Relaxed point defects in Sr3AlAs3 (Cmce)

Each is one defect in a periodic cell, named by the atoms that it adds and removes. Nearby atoms may have rearranged, and its site needn't be the most stable one. Unless it was free, the lattice is the bulk crystal's, which may come from another functional.

One As vacancy (Al8As23Sr24, charge +3), loosely relaxed in r2SCAN+rVV10:
55
Lattice="9.5644 -3.2821 0 0 -13.1286 0 0 -6.5643 -12.6878" pbc="T T T"
Al 1.61 -9.848 -12.681
As 0.028 -15.066 -11.389
As 0.021 -8.43 -11.445
As 3.062 -17.754 -11.234
As 6.546 -21.012 -11.137
As 6.546 -14.426 -11.139
As 3.025 -11.144 -11.086
Sr 3.424 -7.811 -11.086
Sr 6.21 -17.631 -11.039
Sr 3.374 -14.391 -11
Sr 6.213 -11.055 -11.013
Sr 0.015 -18.534 -10.808
Sr 0.004 -12.036 -10.807
Sr 9.452 -12.134 -8.425
Sr 9.505 -18.485 -8.301
Sr 3.323 -17.621 -8.193
Sr 6.135 -14.379 -8.005
Sr 3.402 -11.141 -7.989
Sr 6.182 -7.755 -8.017
As 6.428 -17.735 -7.804
As 2.996 -14.5 -7.845
As 6.562 -11.171 -7.842
As 3.073 -7.858 -7.826
As 9.539 -15.06 -7.657
As 0.032 -5.085 -7.594
Al 1.395 -6.764 -6.638
Al 7.921 -16.392 -6.358
Al 1.556 -13.143 -6.365
Al 7.93 -9.825 -6.343
As 9.535 -17.822 -5.059
As 0.073 -7.837 -4.983
As 6.518 -15.084 -4.807
As 3.007 -11.823 -4.825
As 6.501 -8.483 -4.818
Sr 3.435 -14.941 -4.681
Sr 3.348 -8.765 -4.682
Sr 6.179 -11.88 -4.646
Sr 6.389 -5.302 -4.612
Sr 9.536 -14.276 -4.403
Sr 9.455 -7.732 -4.375
Sr 0.041 -1.118 -1.917
Sr 9.555 -10.975 -1.85
Sr 6.228 -15.184 -1.652
Sr 3.401 -11.918 -1.656
Sr 6.181 -8.628 -1.632
As 3.052 -8.472 -1.568
As 3.062 -2.068 -1.604
As 6.537 -11.799 -1.533
As 6.568 -5.226 -1.535
Sr 3.495 -5.351 -1.376
As 0.008 -11.204 -1.313
As 0.035 -4.663 -1.298
Al 7.95 -13.128 -0.001
Al 1.631 -9.839 -0.046
Al 7.965 -6.564 -0.005

One As vacancy (Al8As23Sr24, charge -1), loosely relaxed in r2SCAN+rVV10:
55
Lattice="9.5644 -3.2821 0 0 -13.1286 0 0 -6.5643 -12.6878" pbc="T T T"
Al 7.97 -19.732 -12.653
Al 1.604 -16.454 -12.654
Al 7.952 -13.148 -12.654
Al 1.611 -9.888 -12.661
As 0.01 -8.497 -11.355
As 0.007 -15.165 -11.248
As 3.011 -11.245 -11.161
As 6.538 -21.058 -11.142
As 3.031 -17.782 -11.135
As 6.528 -14.501 -11.15
Sr 6.208 -17.669 -11.044
Sr 3.372 -14.402 -11.016
Sr 6.148 -11.093 -11.032
Sr 3.37 -7.816 -11.048
Sr 9.56 -15.376 -10.705
Sr 0.005 -5.468 -10.569
Sr 9.518 -12.014 -8.204
Sr 3.591 -17.591 -7.979
Sr 0.052 -15.756 -8.03
Sr 6.19 -14.34 -7.987
Sr 3.362 -11.066 -8.006
As 2.931 -7.88 -7.953
Sr 5.967 -7.764 -8.013
As 6.67 -17.783 -7.904
As 3.005 -14.493 -7.877
As 6.477 -11.19 -7.929
As 0.029 -11.708 -7.595
Al 7.969 -9.546 -6.633
Al 1.535 -6.211 -6.634
Al 8.015 -16.433 -6.35
Al 1.612 -13.155 -6.341
As 9.546 -10.997 -5.166
As 0.028 -14.594 -5.051
As 6.598 -15.051 -4.833
As 3.024 -11.782 -4.829
Sr 6.231 -11.699 -4.769
As 6.434 -8.463 -4.821
Sr 3.286 -8.423 -4.777
As 3.119 -5.183 -4.797
Sr 3.425 -15.177 -4.664
Sr 6.213 -5.324 -4.663
Sr 0.017 -10.851 -4.461
Sr 9.555 -7.815 -4.399
Sr 9.558 -11.008 -1.923
Sr 0.011 -1.145 -1.912
Sr 6.208 -15.163 -1.682
Sr 3.401 -11.872 -1.696
Sr 6.155 -8.582 -1.698
Sr 3.395 -5.328 -1.678
As 6.562 -11.8 -1.524
As 2.999 -8.529 -1.527
As 6.556 -5.223 -1.497
As 3.04 -1.955 -1.503
As 0.001 -11.239 -1.293
As 9.554 -7.974 -1.268

One Sr vacancy (Al8As24Sr23, charge -2), relaxed in r2SCAN+rVV10:
55
Lattice="9.5644 -3.2821 0 0 -13.1286 0 0 -6.5643 -12.6878" pbc="T T T"
Al 8.004 -19.82 -12.539
Al 1.523 -16.529 -12.537
As 9.545 -18.229 -11.416
As 0.018 -8.498 -11.428
As 6.345 -20.954 -11.168
As 6.535 -14.454 -11.169
As 3.081 -11.192 -11.193
As 3.12 -17.679 -11.143
Sr 6.205 -17.665 -11.067
Sr 3.387 -14.395 -11.073
Sr 6.303 -10.948 -11.04
Sr 3.198 -7.667 -11.028
Sr 0.024 -11.953 -10.774
Sr 0.008 -15.4 -8.372
Sr 9.556 -11.825 -8.36
Sr 6.205 -7.828 -8.061
Sr 3.355 -17.689 -8.05
Sr 6.174 -14.347 -8.031
Sr 3.376 -11.07 -8.041
As 6.542 -17.762 -7.892
As 3.013 -14.485 -7.897
As 6.509 -11.179 -7.847
As 3.048 -7.909 -7.835
As 0.004 -11.692 -7.647
As 0.003 -5.24 -7.631
Al 7.965 -16.424 -6.394
Al 1.603 -13.14 -6.387
Al 7.958 -9.839 -6.313
Al 1.601 -6.573 -6.313
As 9.562 -17.792 -5.067
As 9.556 -11.249 -5.02
As 6.532 -15.09 -4.847
As 3.038 -11.817 -4.833
As 6.521 -8.509 -4.803
As 3.051 -5.238 -4.808
Sr 3.379 -15.177 -4.693
Sr 6.192 -11.895 -4.659
Sr 3.382 -8.627 -4.658
Sr 6.194 -5.324 -4.686
Sr 9.562 -14.29 -4.446
Sr 0.002 -4.428 -4.411
Sr 9.563 -11.064 -1.872
Sr 9.562 -4.355 -1.867
Sr 3.391 -5.369 -1.655
Sr 6.157 -15.102 -1.649
Sr 3.394 -11.842 -1.628
Sr 6.2 -8.647 -1.65
As 3.009 -1.938 -1.567
As 6.555 -11.829 -1.521
As 3.028 -8.555 -1.504
As 6.54 -5.206 -1.535
As 9.552 -14.455 -1.351
As 9.561 -7.969 -1.326
Al 7.967 -6.567 -0.011
Al 1.618 -3.302 -0.024

One Sr vacancy (Al8As24Sr23, charge -1, atomic moments summing to 0.5 μB), relaxed in r2SCAN+rVV10:
55
Lattice="9.5644 -3.2821 0 0 -13.1286 0 0 -6.5643 -12.6878" pbc="T T T"
Al 8.017 -19.805 -12.57
Al 1.518 -16.514 -12.561
As 9.546 -18.237 -11.407
As 0.008 -8.494 -11.43
As 6.35 -20.937 -11.196
As 3.127 -17.674 -11.166
As 6.531 -14.449 -11.172
As 3.072 -11.182 -11.188
Sr 3.384 -14.366 -11.057
Sr 6.246 -17.631 -11.034
Sr 6.29 -10.989 -11.044
Sr 3.167 -7.7 -11.003
Sr 0.023 -11.947 -10.759
Sr 9.554 -11.835 -8.356
Sr 0.011 -15.393 -8.345
Sr 3.361 -17.677 -8.02
Sr 6.18 -14.343 -8.029
Sr 3.372 -11.071 -8.037
Sr 6.191 -7.819 -8.028
As 6.54 -17.763 -7.885
As 3.02 -14.482 -7.896
As 6.505 -11.168 -7.859
As 3.051 -7.903 -7.836
As 0.001 -5.245 -7.654
As 0.007 -11.695 -7.645
Al 7.968 -16.422 -6.393
Al 1.603 -13.144 -6.384
Al 7.953 -9.842 -6.324
Al 1.606 -6.571 -6.319
As 9.562 -17.792 -5.062
As 9.56 -11.234 -5.021
As 6.528 -15.087 -4.856
As 3.039 -11.819 -4.835
As 6.527 -8.521 -4.791
As 3.048 -5.244 -4.799
Sr 3.375 -15.183 -4.696
Sr 6.187 -11.9 -4.671
Sr 3.384 -8.629 -4.657
Sr 6.198 -5.324 -4.683
Sr 9.562 -14.28 -4.466
Sr 0.003 -4.428 -4.419
Sr 9.559 -11.056 -1.88
Sr 9.562 -4.363 -1.875
Sr 6.192 -15.139 -1.695
Sr 3.368 -11.861 -1.66
Sr 6.183 -8.638 -1.638
Sr 3.402 -5.362 -1.647
As 6.526 -11.849 -1.486
As 3.029 -8.564 -1.483
As 6.547 -5.209 -1.539
As 3.036 -1.938 -1.536
As 9.554 -14.45 -1.368
As 0.001 -4.688 -1.329
Al 7.967 -6.572 -0.022
Al 1.611 -3.303 -0.023

One interstitial As atom (Al8As25Sr24, charge -1), loosely relaxed in r2SCAN+rVV10:
57
Lattice="9.5644 -3.2821 0 0 -13.1286 0 0 -6.5643 -12.6878" pbc="T T T"
Al 7.976 -13.084 -12.669
As 0.044 -14.999 -11.445
As 0.066 -8.46 -11.39
As 6.477 -20.919 -11.244
As 3.133 -17.706 -11.234
As 6.584 -14.458 -11.153
As 3.086 -11.156 -11.167
Sr 6.241 -17.636 -11.065
Sr 3.446 -14.322 -11.018
Sr 3.376 -7.787 -11.031
Sr 6.312 -10.988 -10.855
Sr 0.116 -18.434 -10.802
Sr 0.047 -11.959 -10.815
As 8.39 -9.368 -8.352
Sr 0.034 -15.069 -8.347
Sr 9.543 -12.085 -8.235
Sr 3.522 -17.58 -8.085
Sr 6.168 -14.502 -8.012
Sr 3.305 -11.11 -7.997
As 6.586 -17.722 -7.874
As 2.98 -7.93 -7.908
Sr 6.045 -7.64 -7.942
As 3.065 -14.437 -7.838
As 6.268 -11.529 -7.711
As 0.011 -11.811 -7.628
As 0.618 -4.638 -7.506
Al 1.713 -6.489 -6.382
Al 7.971 -16.436 -6.284
Al 1.63 -13.146 -6.268
Al 7.662 -10.051 -6.265
As 0.012 -7.842 -5.088
As 0.009 -14.498 -4.983
As 6.527 -15.145 -4.764
As 6.498 -8.5 -4.801
Sr 3.362 -15.284 -4.694
As 2.962 -11.766 -4.749
Sr 3.377 -8.6 -4.68
As 3.153 -5.294 -4.745
Sr 6.018 -12.062 -4.64
Sr 6.234 -5.341 -4.621
Sr 0.002 -4.47 -4.457
Sr 9.527 -14.206 -4.428
Sr 0.041 -7.662 -1.953
Sr 0.026 -1.085 -1.895
Sr 6.224 -8.581 -1.661
Sr 6.18 -15.175 -1.622
Sr 3.416 -11.891 -1.65
As 6.584 -11.74 -1.585
Sr 3.434 -5.314 -1.631
As 3.052 -1.931 -1.554
As 3.089 -8.456 -1.536
As 6.564 -5.184 -1.474
As 0.045 -11.159 -1.325
As 0.013 -4.624 -1.315
Al 7.965 -13.093 -0.048
Al 1.687 -9.79 -0.038
Al 1.648 -3.267 -0.022

One interstitial As atom (Al8As25Sr24, charge -3), loosely relaxed in r2SCAN+rVV10:
57
Lattice="9.5644 -3.2821 0 0 -13.1286 0 0 -6.5643 -12.6878" pbc="T T T"
Al 7.878 -19.743 -12.667
Al 1.663 -9.855 -12.686
As 9.472 -18.262 -11.393
As 0.052 -8.498 -11.383
As 6.716 -8.318 -11.363
As 3.033 -17.661 -11.209
Sr 6.365 -17.291 -11.211
As 3.043 -11.271 -11.179
As 6.521 -14.287 -11.139
Sr 3.33 -14.452 -11.033
Sr 6.17 -11.154 -11.009
Sr 3.416 -7.905 -11.001
Sr 0.109 -18.559 -10.848
Sr 0.026 -11.941 -10.755
As 4.999 -19.087 -9.681
Sr 9.467 -18.5 -8.229
Sr 9.509 -11.993 -8.246
Sr 6.187 -7.919 -8.053
Sr 3.28 -17.593 -7.976
Sr 6.185 -14.451 -7.955
Sr 3.368 -11.158 -7.999
As 3.011 -14.446 -7.856
As 6.538 -17.659 -7.82
As 6.493 -11.241 -7.83
As 9.555 -8.503 -7.658
As 2.891 -8.168 -7.705
As 0.047 -11.727 -7.62
Al 1.626 -13.136 -6.298
Al 7.902 -9.851 -6.334
Al 1.602 -6.63 -6.329
Al 7.998 -16.361 -6.243
As 0.059 -14.53 -4.978
As 9.484 -11.187 -4.985
As 6.534 -14.999 -4.75
As 6.515 -8.494 -4.812
As 3.012 -5.25 -4.812
Sr 6.191 -5.298 -4.793
As 3.034 -11.828 -4.747
Sr 3.396 -8.652 -4.67
Sr 3.407 -15.182 -4.649
Sr 6.16 -11.896 -4.633
Sr 0.024 -10.929 -4.428
Sr 9.554 -7.711 -4.444
Sr 9.503 -10.946 -1.9
Sr 0.014 -1.087 -1.892
Sr 6.201 -15.241 -1.674
Sr 6.15 -8.528 -1.719
Sr 3.395 -5.333 -1.686
Sr 3.367 -11.85 -1.551
As 3.02 -8.433 -1.569
As 6.546 -5.263 -1.609
As 6.512 -11.747 -1.516
As 3.057 -1.951 -1.527
As 9.518 -14.44 -1.398
As 0.005 -4.632 -1.308
Al 1.533 -9.784 -0.065
Al 7.968 -6.517 -0.029

One interstitial As atom (Al8As25Sr24, charge -2, atomic moments summing to 0.5 μB), loosely relaxed in r2SCAN+rVV10:
57
Lattice="9.5644 -3.2821 0 0 -13.1286 0 0 -6.5643 -12.6878" pbc="T T T"
Al 7.898 -19.749 -12.671
Al 1.662 -9.848 -12.685
As 9.497 -18.276 -11.4
As 0.06 -8.497 -11.387
Sr 6.376 -17.288 -11.276
As 6.719 -8.286 -11.336
As 3.031 -17.64 -11.204
As 3.05 -11.246 -11.176
As 6.536 -14.292 -11.131
Sr 3.351 -14.431 -11.033
Sr 6.177 -11.153 -11.018
Sr 3.474 -7.889 -10.974
Sr 0.112 -18.577 -10.827
Sr 0.04 -11.942 -10.754
As 4.963 -18.934 -9.604
Sr 9.503 -12.006 -8.256
Sr 9.455 -18.512 -8.248
Sr 6.125 -7.927 -8.056
Sr 6.168 -14.441 -7.966
Sr 3.357 -11.162 -7.996
Sr 3.223 -17.515 -7.91
As 3 -14.421 -7.867
As 6.504 -17.661 -7.803
As 6.487 -11.231 -7.836
As 9.55 -8.498 -7.655
As 2.884 -8.18 -7.729
As 0.022 -11.744 -7.616
Al 1.618 -13.139 -6.297
Al 7.903 -9.846 -6.345
Al 1.597 -6.638 -6.341
Al 8.009 -16.387 -6.247
As 0.056 -14.545 -4.991
As 9.483 -11.192 -5.002
As 6.547 -15.037 -4.775
As 6.506 -8.5 -4.825
As 3.003 -5.267 -4.799
Sr 6.168 -5.315 -4.765
Sr 6.169 -11.907 -4.65
As 3.039 -11.844 -4.745
Sr 3.382 -8.668 -4.682
Sr 3.402 -15.182 -4.642
Sr 0.028 -10.932 -4.434
Sr 9.552 -7.728 -4.437
Sr 9.52 -10.958 -1.912
Sr 0.021 -1.091 -1.901
Sr 6.208 -15.235 -1.674
Sr 6.168 -8.527 -1.724
Sr 3.395 -5.338 -1.675
Sr 3.386 -11.865 -1.57
As 3.027 -8.459 -1.561
As 6.55 -5.263 -1.601
As 6.523 -11.773 -1.54
As 3.064 -1.95 -1.514
As 9.533 -14.444 -1.392
As 0.008 -4.639 -1.303
Al 1.545 -9.795 -0.071
Al 7.977 -6.52 -0.025

One interstitial Sr atom (Al8As24Sr25, charge +2), loosely relaxed in r2SCAN+rVV10:
57
Lattice="9.5644 -3.2821 0 0 -13.1286 0 0 -6.5643 -12.6878" pbc="T T T"
Sr 4.625 -19.661 -12.668
Al 7.998 -13.127 -12.676
Al 1.623 -16.383 -12.631
As 9.551 -18.314 -11.372
As 0.058 -8.494 -11.366
As 3.067 -11.209 -11.185
As 6.582 -21.065 -11.12
As 3.048 -17.714 -11.096
As 6.567 -14.396 -11.13
Sr 3.422 -14.36 -11
Sr 6.202 -11.101 -11.029
Sr 6.414 -17.429 -10.836
Sr 0.083 -11.955 -10.765
Sr 0.034 -18.574 -10.748
Sr 3.057 -8.151 -10.592
Sr 0.008 -15.297 -8.241
Sr 9.488 -11.993 -8.182
Sr 6.169 -14.316 -7.973
Sr 3.397 -11.14 -8.003
Sr 6.158 -7.788 -7.964
Sr 3.385 -17.66 -7.949
As 3.021 -14.475 -7.886
As 6.507 -11.13 -7.882
As 6.519 -17.769 -7.825
As 9.526 -15.048 -7.677
As 3 -7.94 -7.709
As 9.56 -8.478 -7.633
Al 7.937 -16.421 -6.353
Al 1.58 -13.137 -6.396
Al 7.924 -9.819 -6.325
Al 1.563 -6.548 -6.277
As 0.004 -14.472 -5.03
As 3.021 -11.741 -4.97
As 9.506 -11.21 -5.016
As 6.515 -15.063 -4.859
As 6.52 -8.507 -4.785
As 3.014 -5.22 -4.783
Sr 3.383 -15.172 -4.722
Sr 6.167 -11.878 -4.713
Sr 3.407 -8.544 -4.681
Sr 6.171 -5.346 -4.691
Sr 9.51 -14.241 -4.527
Sr 9.539 -7.674 -4.414
Sr 3.035 -11.541 -2.088
Sr 0.044 -7.659 -1.93
Sr 0.058 -1.165 -1.919
Sr 6.398 -15.358 -1.831
Sr 3.421 -5.332 -1.675
As 6.57 -11.724 -1.563
Sr 6.195 -8.564 -1.649
As 3.103 -1.948 -1.571
As 3.035 -8.478 -1.498
As 6.584 -5.262 -1.532
As 0.005 -11.188 -1.314
As 0.035 -4.63 -1.303
Al 7.961 -13.104 -0.002
Al 1.664 -3.289 -0.049

One interstitial Sr atom (Al8As24Sr25, charge +1, atomic moments summing to 0.3 μB), loosely relaxed in r2SCAN+rVV10:
57
Lattice="9.5644 -3.2821 0 0 -13.1286 0 0 -6.5643 -12.6878" pbc="T T T"
Sr 4.639 -19.687 -12.672
Al 7.963 -19.666 -12.682
Al 7.993 -13.122 -12.672
Al 1.623 -16.379 -12.64
As 9.553 -18.309 -11.371
As 0.05 -8.479 -11.366
As 3.066 -11.221 -11.174
As 6.603 -21.084 -11.12
As 3.071 -17.723 -11.118
As 6.558 -14.392 -11.124
Sr 3.418 -14.368 -11.005
Sr 6.198 -11.096 -11.034
Sr 6.376 -17.439 -10.851
Sr 0.053 -18.567 -10.774
Sr 0.068 -11.962 -10.779
Sr 3.059 -8.134 -10.605
Sr 0.004 -15.297 -8.24
Sr 9.491 -11.988 -8.192
Sr 3.391 -17.672 -7.982
Sr 6.161 -14.326 -7.99
Sr 3.39 -11.131 -8.005
Sr 6.149 -7.791 -7.987
As 3.017 -14.486 -7.878
As 6.501 -11.147 -7.87
As 6.524 -17.778 -7.824
As 9.531 -15.05 -7.679
As 2.995 -7.948 -7.705
As 9.555 -8.483 -7.643
Al 7.938 -16.418 -6.356
Al 1.583 -13.137 -6.388
Al 7.914 -9.816 -6.327
Al 1.564 -6.545 -6.281
As 0 -14.466 -5.019
As 3.019 -11.738 -4.962
As 9.503 -11.204 -5.014
As 6.521 -15.05 -4.872
As 6.519 -8.489 -4.791
As 3.013 -5.207 -4.796
Sr 3.39 -15.159 -4.701
Sr 6.156 -11.871 -4.689
Sr 3.402 -8.549 -4.673
Sr 6.17 -5.341 -4.683
Sr 9.522 -14.245 -4.511
Sr 9.539 -7.671 -4.411
Sr 3.056 -11.541 -2.051
Sr 0.038 -7.664 -1.92
Sr 0.071 -1.157 -1.889
Sr 6.4 -15.341 -1.83
Sr 3.427 -5.326 -1.672
As 6.575 -11.709 -1.558
Sr 6.195 -8.563 -1.64
As 3.109 -1.966 -1.573
As 3.043 -8.46 -1.507
As 6.58 -5.257 -1.537
As 0.001 -11.2 -1.32
As 0.026 -4.647 -1.296
Al 1.664 -3.299 -0.044

As in place of one Sr atom (Al8As25Sr23, charge +3), loosely relaxed in r2SCAN+rVV10:
56
Lattice="9.5644 -3.2821 0 0 -13.1286 0 0 -6.5643 -12.6878" pbc="T T T"
Al 8.019 -19.627 -12.641
Al 1.543 -16.367 -12.625
As 0.002 -14.825 -11.494
As 9.536 -11.564 -11.422
As 9.531 -22.159 -11.349
As 6.522 -14.384 -11.168
As 6.891 -21.174 -11.127
As 2.759 -17.869 -11.134
As 2.99 -11.059 -11.12
Sr 6.211 -17.532 -11.005
Sr 3.328 -14.243 -11.01
Sr 6.178 -11.09 -10.97
Sr 3.438 -7.819 -10.97
Sr 9.545 -15.204 -10.744
Sr 0.01 -15.427 -8.427
Sr 0.01 -8.609 -8.299
Sr 3.383 -17.662 -7.956
Sr 6.184 -14.351 -7.992
Sr 3.356 -11.07 -7.954
As 6.539 -17.75 -7.92
As 3.035 -14.479 -7.902
Sr 6.238 -7.817 -7.944
As 6.513 -11.188 -7.829
As 3.085 -7.878 -7.849
As 0.004 -5.334 -7.72
As 0.012 -11.694 -7.627
Al 7.982 -16.435 -6.404
Al 1.589 -13.178 -6.404
Al 7.966 -9.885 -6.298
Al 1.622 -6.587 -6.316
As 9.56 -17.867 -5.151
As 0.024 -7.976 -5.001
As 6.571 -15.123 -4.814
As 2.995 -11.854 -4.799
As 6.546 -8.559 -4.762
As 3.03 -5.249 -4.782
Sr 3.402 -15.177 -4.689
Sr 6.165 -11.925 -4.663
Sr 3.373 -8.644 -4.652
Sr 6.187 -5.332 -4.707
Sr 0.002 -4.442 -4.467
Sr 0.004 -11.018 -4.437
Sr 0 -1.221 -2.061
Sr 9.552 -10.8 -1.902
Sr 6.227 -15.156 -1.678
Sr 3.371 -11.883 -1.665
Sr 6.155 -8.587 -1.66
Sr 3.386 -5.284 -1.658
As 6.535 -11.826 -1.46
As 3.015 -8.567 -1.47
As 6.489 -5.175 -1.549
As 3.103 -1.882 -1.494
As 0 -4.483 -1.29
As 9.559 -14.693 -1.068
Al 7.867 -6.482 -0.056
Al 1.666 -3.171 -0.027

As in place of one Sr atom (Al8As25Sr23, charge -1), relaxed in r2SCAN+rVV10:
56
Lattice="9.5644 -3.2821 0 0 -13.1286 0 0 -6.5643 -12.6878" pbc="T T T"
Al 1.54 -16.418 -12.596
Al 7.955 -13.089 -12.59
As 9.546 -18.227 -11.385
As 9.406 -11.668 -11.251
As 6.459 -20.941 -11.164
As 3.001 -17.77 -11.18
As 6.537 -14.501 -11.151
Sr 3.412 -14.302 -11.082
As 3.115 -11.215 -11.116
Sr 3.089 -8.038 -11.143
Sr 6.149 -17.63 -11.017
Sr 6.211 -11.021 -10.966
Sr 0.115 -11.79 -10.855
Sr 9.479 -21.84 -10.734
Sr 9.521 -18.469 -8.273
Sr 9.477 -11.976 -8.228
Sr 3.322 -17.647 -8.047
Sr 6.146 -14.355 -8.012
Sr 3.34 -11.069 -8.013
Sr 6.092 -7.746 -8.017
As 2.999 -14.462 -7.86
As 2.961 -7.883 -7.88
As 6.465 -17.722 -7.819
As 6.466 -11.139 -7.805
As 9.539 -15.05 -7.652
As 9.537 -8.405 -7.607
Al 7.91 -16.394 -6.305
Al 1.593 -13.109 -6.314
Al 7.907 -9.791 -6.325
Al 1.557 -6.569 -6.34
As 9.533 -17.713 -4.957
As 9.518 -11.197 -5.012
As 6.514 -15.031 -4.807
As 3.02 -11.76 -4.791
As 6.503 -8.445 -4.823
As 2.945 -5.171 -4.798
Sr 3.394 -15.154 -4.68
Sr 6.171 -11.858 -4.654
Sr 3.399 -8.562 -4.682
Sr 6.101 -5.293 -4.569
Sr 9.548 -14.275 -4.367
Sr 9.515 -7.644 -4.414
As 3.81 -6.116 -2.221
Sr 0.07 -7.571 -1.874
Sr 6.222 -8.519 -1.679
Sr 0.136 -1.289 -1.712
Sr 6.215 -15.177 -1.644
Sr 3.418 -11.953 -1.62
As 3.139 -1.961 -1.591
As 6.566 -11.713 -1.536
As 3.056 -8.54 -1.539
As 6.481 -5.18 -1.424
As 0.001 -11.221 -1.265
As 0.005 -4.555 -1.33
Al 2.513 -4.23 -0.799
Al 7.941 -13.072 0

As in place of one Sr atom (Al8As25Sr23, charge -3), relaxed in r2SCAN+rVV10:
56
Lattice="9.5644 -3.2821 0 0 -13.1286 0 0 -6.5643 -12.6878" pbc="T T T"
Al 7.943 -19.662 -12.674
Al 1.535 -16.537 -12.679
Al 8.061 -13.132 -12.588
As 0.014 -14.993 -11.416
Sr 3.449 -14.203 -11.418
As 2.974 -17.841 -11.175
As 6.58 -14.527 -11.183
As 9.459 -11.728 -11.193
As 6.436 -20.932 -11.141
Sr 3.104 -8.01 -11.131
Sr 6.122 -17.657 -11.027
As 3.136 -11.129 -11.005
Sr 6.233 -11.053 -10.989
Sr 0.182 -11.816 -10.834
Sr 9.468 -21.888 -10.749
Sr 9.503 -18.456 -8.303
Sr 9.46 -11.992 -8.192
Sr 3.313 -17.591 -8.085
Sr 6.116 -14.37 -8.045
Sr 3.344 -11.047 -7.977
Sr 6.059 -7.72 -8.011
As 2.972 -14.411 -7.942
As 2.916 -7.881 -7.892
As 6.448 -17.714 -7.827
As 6.435 -11.171 -7.806
As 9.388 -8.381 -7.672
As 9.483 -15.054 -7.639
Al 1.503 -6.475 -6.436
Al 7.866 -16.418 -6.269
Al 1.579 -13.101 -6.343
Al 7.85 -9.783 -6.336
As 9.534 -17.706 -4.956
As 9.484 -11.161 -5.036
As 2.861 -5.087 -5.024
As 6.472 -15.023 -4.812
As 2.992 -11.743 -4.816
As 6.444 -8.437 -4.818
Sr 3.338 -15.164 -4.709
Sr 6.133 -11.846 -4.663
Sr 3.308 -8.399 -4.622
Sr 9.491 -7.651 -4.423
Sr 5.895 -5.279 -4.434
Sr 9.551 -14.267 -4.318
Sr 0.081 -7.567 -1.872
Sr 6.231 -15.139 -1.653
Sr 6.125 -8.521 -1.656
Sr 0.213 -1.334 -1.696
Sr 3.43 -11.95 -1.644
As 2.881 -8.813 -1.642
As 4.385 -6.055 -1.603
As 3.189 -1.932 -1.592
As 6.581 -11.729 -1.54
As 6.71 -5.045 -1.394
As 0.146 -4.57 -1.319
As 9.439 -14.664 -1.223
Al 2.737 -4.242 -0.763

As in place of one Sr atom (Al8As25Sr23, charge +2, atomic moments summing to 0.5 μB), relaxed in r2SCAN+rVV10:
56
Lattice="9.5644 -3.2821 0 0 -13.1286 0 0 -6.5643 -12.6878" pbc="T T T"
Al 1.626 -16.323 -12.599
Al 7.917 -13.18 -12.596
As 3.109 -11.367 -11.459
As 9.539 -18.29 -11.37
As 0.107 -8.598 -11.424
As 6.555 -21.082 -11.231
As 3.067 -17.711 -11.188
As 6.548 -14.511 -11.091
Sr 3.339 -7.788 -11.149
Sr 6.228 -17.672 -11.026
Sr 3.451 -14.448 -10.911
Sr 6.227 -11.088 -10.944
Sr 0.025 -18.61 -10.819
Sr 0.026 -11.98 -10.792
Sr 9.561 -18.534 -8.25
Sr 9.519 -12.013 -8.288
Sr 3.346 -17.626 -8.108
As 3.026 -7.916 -7.965
Sr 6.176 -7.786 -8.05
Sr 6.183 -14.387 -7.95
Sr 3.401 -11.112 -7.947
As 6.481 -17.752 -7.826
As 3.025 -14.443 -7.823
As 6.508 -11.203 -7.85
As 9.507 -8.478 -7.715
As 9.553 -15.054 -7.641
Al 1.567 -6.586 -6.48
Al 7.918 -9.842 -6.359
Al 7.936 -16.445 -6.307
Al 1.601 -13.111 -6.3
As 0.018 -7.903 -5.054
As 9.56 -17.785 -5.002
As 3.027 -5.286 -4.978
As 6.529 -15.132 -4.756
As 3.024 -11.728 -4.81
As 6.503 -8.505 -4.844
Sr 3.371 -15.181 -4.664
Sr 6.159 -11.905 -4.669
Sr 3.373 -8.575 -4.717
Sr 6.139 -5.351 -4.614
Sr 9.535 -7.704 -4.519
Sr 9.532 -14.246 -4.438
Sr 0.03 -7.583 -1.908
Sr 9.529 -4.372 -1.883
Sr 3.387 -11.858 -1.665
Sr 6.246 -8.641 -1.679
Sr 6.049 -15.146 -1.648
As 2.975 -14.899 -1.585
As 6.556 -11.791 -1.547
As 3.126 -8.231 -1.448
As 9.41 -7.809 -1.441
As 6.245 -5.344 -1.39
As 0.145 -11.098 -1.341
As 3.77 -5.736 -1.074
Al 1.72 -3.414 -0.334
Al 7.984 -13.126 -0.049

As in place of one Sr atom (Al8As25Sr23, charge -2, atomic moments summing to 0.5 μB), relaxed in r2SCAN+rVV10:
56
Lattice="9.5644 -3.2821 0 0 -13.1286 0 0 -6.5643 -12.6878" pbc="T T T"
Al 7.947 -19.652 -12.673
Al 1.545 -16.508 -12.654
Al 8.012 -13.134 -12.585
As 0.01 -14.981 -11.404
As 2.976 -17.833 -11.158
As 6.539 -14.519 -11.185
Sr 3.396 -14.296 -11.211
As 9.426 -11.712 -11.227
As 6.444 -20.934 -11.146
As 3.139 -11.189 -11.063
Sr 3.101 -8.026 -11.125
Sr 6.121 -17.655 -11.025
Sr 6.236 -11.029 -10.954
Sr 0.155 -11.814 -10.85
Sr 9.474 -21.872 -10.739
Sr 9.506 -18.47 -8.291
Sr 9.464 -11.983 -8.208
Sr 3.305 -17.623 -8.06
Sr 6.123 -14.362 -8.031
Sr 3.335 -11.054 -7.991
Sr 6.068 -7.737 -8.015
As 2.977 -14.432 -7.907
As 2.931 -7.894 -7.888
As 6.456 -17.712 -7.831
As 6.441 -11.159 -7.799
As 9.512 -15.051 -7.654
As 9.443 -8.395 -7.648
Al 1.523 -6.52 -6.397
Al 7.893 -16.395 -6.297
Al 1.581 -13.104 -6.327
Al 7.871 -9.785 -6.329
As 9.525 -17.708 -4.958
As 9.493 -11.179 -5.027
As 2.91 -5.137 -4.951
As 6.491 -15.02 -4.82
As 3.001 -11.748 -4.805
As 6.47 -8.436 -4.817
Sr 3.362 -15.175 -4.697
Sr 6.145 -11.845 -4.656
Sr 3.341 -8.463 -4.635
Sr 6.003 -5.274 -4.559
Sr 9.517 -7.656 -4.428
Sr 9.546 -14.268 -4.337
Sr 0.085 -7.569 -1.87
As 4.255 -5.964 -1.889
Sr 6.222 -15.129 -1.654
Sr 6.145 -8.529 -1.668
Sr 0.175 -1.315 -1.703
Sr 3.433 -11.931 -1.63
As 2.957 -8.71 -1.566
As 3.16 -1.92 -1.581
As 6.582 -11.722 -1.535
As 6.595 -5.088 -1.399
As 0.091 -4.558 -1.332
As 9.479 -14.612 -1.237
Al 2.647 -4.213 -0.777
